Computed properties of MgLaPtIn3 (Pmma)

The starting structure is a guess, made by putting other elements into another crystal's structure, and relaxing or resizing it with learned potentials.

How was it computed?
VASP relaxed the cell in r2SCAN, with PBE PAW potentials (Mg, In_d, La, Pt), a 450 eV cutoff, Gaussian smearing of 0.1 eV. That geometry also served for all-electron LDA (FLEUR). A copy was also relaxed with PBEsol (VASP) and the machine-learned potential MACE-MPA-0.

Computing times, on virtual CPUs of a shared Intel Xeon server
Method | k-points | One run
r2SCAN (VASP) | 4×8×5 | not given
r2SCAN (GPAW) | 4×8×5 | 9.1 min on 8 CPUs
PBEsol (VASP) | 4×8×5 | not given
LDA (FLEUR) | 4×8×5 | not given
rMS-RPBEl (VASP) | 4×8×5 | not given
MACE-MPA-0 | n/a | under 1 s on 1 CPU
One run is the wall time to compute the 12-atom cell from scratch, at fixed geometry with those k-points, plus any analysis of its bands, orbitals and charges, which differs between methods.

The density of states is a broadened average over interpolated bands, and can be 20% or more from the value at the Fermi level itself. The k-mesh alone can make changes of about 3% in the density of states, so its trend here is hardly resolved.

What does the calculation predict?
Method | Formation energy (eV/atom) | Volume per atom (Å³) | Bulk modulus (GPa) | Density of states within 0.4 eV of E_F (states/eV per atom)
r2SCAN | −0.725 | 23.19 | n/a | 0.33
PBEsol | −0.631 | 22.59 | n/a | 0.37
MACE-MPA-0 | −0.601 | 23.75 | 67 | n/a
LDA | n/a | n/a | n/a | 0.39

It has no band gap in r2SCAN.

What is known of its stability?
At 0 K, MACE-MPA-0 finds no imaginary vibration in a supercell of 24 atoms.

Where are the atoms?
{"space_group": "Pmma (No. 51)", "abc_angstrom": [8.36, 4.4, 7.564], "angles": [90, 90, 90], "sites": [["Mg", "2a", 0, 0, 0], ["In", "2f", 0.25, 0.5, 0.0572], ["In", "4j", 0.0566, 0.5, 0.6948], ["La", "2e", 0.25, 0, 0.3935], ["Pt", "2e", 0.75, 0, 0.204]]}